Relaxed point defects in MgAl30O45 (R3)

Each is one defect in a periodic cell, named by the atoms that it adds and removes. Nearby atoms may have rearranged, and its site needn't be the most stable one. Unless it was free, the lattice is the bulk crystal's, which may come from another functional.

One Al vacancy (Al119Mg4O180, net moment 1 μB), relaxed in r2SCAN:
303
Lattice="9.5423 0 0 -4.7712 8.2639 0 19.0846 -11.0185 33.8777" pbc="T T T"
Mg 4.975 5.829 0.113
Mg -0.187 5.48 0.217
Al 4.737 0.006 1.237
Al 7.079 4.012 1.257
Al 2.366 4.001 1.416
Al 9.496 -0.158 1.589
O 6.465 -0.05 1.785
O 8.61 1.341 1.785
O 1.513 2.555 1.795
O -0.755 4.134 1.806
O 4.039 4.095 1.828
O 1.435 5.459 1.755
O 6.208 5.487 1.813
O -0.802 6.707 1.776
O 1.637 -0.05 1.88
O 3.862 1.331 1.927
O 6.336 2.563 1.883
O 3.934 6.605 1.959
Al -0.054 2.68 2.692
Al 4.74 2.658 2.716
Al -2.401 6.799 2.704
Al 2.317 6.779 2.728
Al 2.36 1.283 2.987
Al 7.104 1.306 3.032
Al -0.054 5.422 3.064
Al 4.726 5.396 3.105
O 3.083 -0.202 3.996
O 7.858 -0.178 3.978
O 0.693 1.396 3.965
O 5.492 1.397 4.015
O 3.25 2.678 3.993
O 8.042 2.674 3.977
O 0.697 3.958 3.97
O 5.463 3.95 4.008
O -1.685 5.525 3.966
O 3.054 5.51 4.012
O 0.869 6.797 3.964
O 5.644 6.79 4.012
Al 4.73 -0.075 4.823
Al 9.509 -0.076 4.845
Al 2.34 4.036 4.849
Al 7.123 4.049 4.83
Al 7.125 -1.46 5.325
Al 11.892 -1.442 5.312
Al 4.734 2.677 5.317
Al 9.504 2.674 5.301
O 4.007 -1.339 6.149
O 8.781 1.195 6.15
O 8.587 4.057 6.143
O 8.775 -1.335 6.157
O 6.201 -0.083 6.151
O 10.968 -0.069 6.157
O 4.009 1.193 6.156
O 1.61 2.796 6.15
O 6.394 2.799 6.154
O 3.812 4.055 6.165
O 1.618 5.325 6.16
O 6.403 5.329 6.152
Al 2.354 1.312 6.978
Al 7.124 1.308 6.974
Al -0.035 5.44 6.98
Al 4.744 5.44 6.98
Al 4.742 -0.064 7.468
Al 9.515 -0.061 7.477
Al 2.357 4.074 7.479
Al 7.129 4.069 7.469
O 5.474 -1.547 8.31
O 10.247 -1.548 8.309
O 3.09 0.055 8.307
O 7.861 0.056 8.307
O 5.67 1.318 8.305
O 10.44 1.32 8.309
O 3.087 2.584 8.309
O 7.862 2.584 8.307
O 0.703 4.187 8.31
O 5.477 4.188 8.308
O 8.056 5.449 8.307
O 3.284 5.453 8.311
Al 7.131 -1.43 9.139
Al 11.905 -1.432 9.138
Al 4.747 2.7 9.136
Al 9.517 2.701 9.139
Al 9.521 -2.801 9.625
Al 14.293 -2.802 9.625
Al 7.136 1.331 9.622
Al 11.906 1.33 9.624
O 6.406 -2.685 10.464
O 11.178 -2.685 10.463
O 8.599 -1.42 10.464
O 13.37 -1.421 10.464
O 6.408 -0.155 10.463
O 11.179 -0.156 10.464
O 4.021 1.447 10.462
O 8.791 1.447 10.463
O 6.213 2.711 10.462
O 10.984 2.711 10.465
O 4.022 3.976 10.464
O 8.793 3.976 10.465
Al 4.754 -0.039 11.293
Al 9.525 -0.039 11.294
Al 2.368 4.092 11.294
Al 7.139 4.092 11.293
Al 7.143 -1.41 11.781
Al 11.914 -1.41 11.78
Al 4.757 2.722 11.78
Al 9.529 2.722 11.781
O 7.876 -2.895 12.62
O 12.646 -2.895 12.62
O 5.49 -1.293 12.619
O 10.262 -1.293 12.62
O 8.069 -0.029 12.62
O 12.841 -0.029 12.619
O 5.49 1.237 12.619
O 10.261 1.237 12.62
O 3.105 2.839 12.619
O 7.876 2.839 12.619
O 5.684 4.102 12.619
O 10.455 4.103 12.62
Al 9.533 -2.78 13.449
Al 14.304 -2.779 13.449
Al 7.147 1.353 13.449
Al 11.918 1.352 13.449
Al 11.921 -4.15 13.936
Al 16.692 -4.15 13.936
Al 9.536 -0.018 13.936
Al 14.307 -0.018 13.936
O 8.807 -4.033 14.775
O 13.578 -4.033 14.775
O 10.999 -2.769 14.775
O 15.77 -2.769 14.775
O 8.808 -1.504 14.776
O 13.579 -1.504 14.775
O 6.421 0.099 14.775
O 11.192 0.099 14.775
O 8.613 1.363 14.776
O 13.385 1.363 14.775
O 6.422 2.628 14.775
O 11.194 2.628 14.776
Al 7.154 -1.387 15.605
Al 11.925 -1.388 15.605
Al 4.769 2.744 15.605
Al 9.54 2.744 15.605
Al 9.543 -2.758 16.092
Al 14.314 -2.758 16.092
Al 7.158 1.374 16.092
Al 11.929 1.374 16.092
O 10.276 -4.243 16.931
O 15.047 -4.244 16.931
O 7.891 -2.641 16.931
O 12.662 -2.641 16.931
O 10.47 -1.378 16.931
O 15.241 -1.378 16.931
O 7.89 -0.112 16.931
O 12.661 -0.112 16.931
O 5.505 1.491 16.931
O 10.276 1.491 16.931
O 8.084 2.754 16.931
O 12.855 2.754 16.931
Al 11.933 -4.128 17.761
Al 16.704 -4.128 17.761
Al 9.547 0.004 17.761
Al 14.318 0.004 17.761
Al 14.322 -5.498 18.248
Al 19.093 -5.498 18.248
Al 11.936 -1.366 18.248
Al 16.707 -1.366 18.248
O 11.207 -5.381 19.086
O 15.978 -5.381 19.087
O 13.399 -4.117 19.087
O 18.17 -4.117 19.087
O 11.208 -2.852 19.087
O 15.979 -2.852 19.087
O 8.821 -1.249 19.086
O 13.592 -1.249 19.086
O 11.014 0.015 19.087
O 15.785 0.015 19.087
O 8.822 1.28 19.087
O 13.594 1.28 19.087
Al 9.554 -2.736 19.916
Al 14.326 -2.736 19.917
Al 7.169 1.396 19.917
Al 11.94 1.396 19.916
Al 11.944 -4.106 20.403
Al 16.715 -4.106 20.404
Al 9.558 0.026 20.404
Al 14.329 0.026 20.403
O 15.256 -6.857 21.242
O 20.027 -6.858 21.242
O 12.676 -5.592 21.242
O 17.447 -5.592 21.243
O 10.291 -3.989 21.242
O 15.062 -3.989 21.242
O 12.87 -2.725 21.243
O 17.641 -2.726 21.242
O 10.29 -1.459 21.243
O 15.061 -1.46 21.243
O 7.905 0.143 21.243
O 12.677 0.143 21.242
Al 14.333 -5.476 22.072
Al 19.105 -5.476 22.072
Al 11.948 -1.343 22.072
Al 16.718 -1.345 22.073
Al 16.723 -6.845 22.559
Al 21.493 -6.847 22.559
Al 14.336 -2.714 22.56
Al 19.107 -2.714 22.558
O 13.607 -6.729 23.398
O 18.379 -6.731 23.4
O 15.799 -5.464 23.399
O 20.571 -5.467 23.396
O 13.608 -4.201 23.399
O 18.379 -4.2 23.397
O 11.223 -2.597 23.396
O 15.99 -2.597 23.398
O 13.415 -1.333 23.4
O 18.184 -1.332 23.398
O 11.225 -0.066 23.397
O 15.993 -0.068 23.402
Al 11.954 -4.085 24.226
Al 16.724 -4.082 24.229
Al 9.571 0.049 24.226
Al 14.34 0.047 24.235
Al 14.343 -5.451 24.715
Al 19.113 -5.458 24.712
Al 11.964 -1.325 24.713
Al 16.727 -1.319 24.716
O 20.044 -4.08 25.542
O 17.458 -2.807 25.548
O 10.308 -1.201 25.543
O 17.658 -8.209 25.557
O 22.428 -8.199 25.554
O 15.075 -6.935 25.557
O 19.848 -6.939 25.56
O 12.69 -5.338 25.558
O 17.457 -5.338 25.551
O 15.267 -4.074 25.562
O 12.696 -2.812 25.554
O 15.079 -1.206 25.564
Al 16.736 -6.825 26.382
Al 21.502 -6.824 26.389
Al 14.346 -2.693 26.407
Al 19.123 -2.691 26.355
Al 19.127 -8.199 26.884
Al 23.892 -8.185 26.869
Al 16.734 -4.061 26.874
Al 21.51 -4.067 26.868
O 16.012 -8.07 27.701
O 20.789 -8.074 27.715
O 18.201 -6.807 27.7
O 22.967 -6.79 27.719
O 16.008 -5.545 27.723
O 20.782 -5.549 27.728
O 18.398 -3.951 27.676
O 13.615 -3.949 27.728
O 15.803 -2.691 27.721
O 20.594 -2.685 27.677
O 13.627 -1.428 27.717
O 18.389 -1.407 27.684
Al 14.359 -5.414 28.509
Al 19.107 -5.434 28.524
Al 11.978 -1.304 28.506
Al 16.733 -1.311 28.53
Al 16.767 -6.804 29.035
Al 21.506 -6.793 29.042
Al 19.108 -2.679 28.967
Al 14.387 -2.657 29.099
O 24.877 -9.612 29.78
O 17.532 -8.283 29.841
O 19.843 -4.148 29.812
O 17.495 -2.551 29.807
O 20.063 -9.509 29.882
O 22.306 -8.214 29.888
O 19.863 -6.698 29.901
O 24.6 -6.732 29.853
O 17.641 -5.42 29.883
O 12.744 -2.607 29.929
O 22.429 -5.385 29.984
O 15.075 -4.149 29.954
Al 24.01 -8.32 30.699
Al 21.369 -4.005 30.747
Al 19.13 -8.155 30.922
Al 16.763 -3.98 30.995
Al 21.609 -9.538 31.094
Al 26.373 -9.519 31.117
Al 24.015 -5.501 31.061
Al 19.107 -5.402 31.098
O 25.413 -8.161 31.848
O 23.204 -9.387 31.903
O 20.713 -5.262 32.009
O 18.34 -4.086 32.015
O 20.882 -2.68 32.04
O 16.221 -2.631 32.011
O 18.264 -9.298 32.137
O 20.698 -8.226 32.067
O 15.931 -5.305 32.074
O 18.471 -6.713 32.151
Al 21.504 -6.729 32.525
O 23.175 -6.249 32.456
Al 16.73 -6.845 32.61
Al 19.099 -2.599 32.611
Mg 19.815 -9.951 33.079
Mg 26.564 -10.442 33.836
O 23.541 -3.2 33.752
